Relaxed point defects in AgNaYScO4 (P21/m)

Each is one defect in a periodic cell, named by the atoms that it adds and removes. Nearby atoms may have rearranged, and its site needn't be the most stable one. Unless it was free, the lattice is the bulk crystal's, which may come from another functional.

One interstitial He atom (Ag4HeNa4O16Sc4Y4), relaxed in r2SCAN with the lattice free:
33
Lattice="0 6.6354 0 5.7739 -9.9531 0.0442 11.5194 -9.9531 -11.6667" pbc="T T T"
Ag 15.751 -15.791 -11.587
Ag 15.751 -12.45 -11.587
Ag 13.117 -10.802 -11.645
O 13.09 -14.12 -9.591
O 13.095 -10.802 -9.576
O 9.972 -5.841 -9.563
O 9.972 -2.493 -9.563
Y 11.998 -12.463 -8.57
Y 11.999 -9.141 -8.57
Sc 9.111 -7.485 -8.521
Sc 9.115 -4.167 -8.528
O 10.93 -10.802 -7.496
O 10.952 -7.485 -7.389
O 8.2 -5.831 -7.406
O 8.2 -2.503 -7.406
Na 10.016 -9.087 -5.829
Na 7.397 -7.485 -5.757
Na 10.017 -5.883 -5.829
Na 7.278 -4.167 -5.756
He 5.366 -0.849 -5.381
O 9.159 -7.485 -4.173
O 9.116 -10.802 -4.139
O 6.424 -5.802 -4.146
O 6.424 -2.532 -4.146
Sc 8.235 -9.158 -3.057
Sc 8.235 -5.811 -3.057
Y 5.353 -4.167 -3.005
Y 5.36 -0.849 -3
O 7.37 -10.802 -1.994
O 7.373 -7.485 -2.018
O 4.266 -2.501 -1.991
O 4.266 0.802 -1.991
Ag 1.599 2.468 0.005
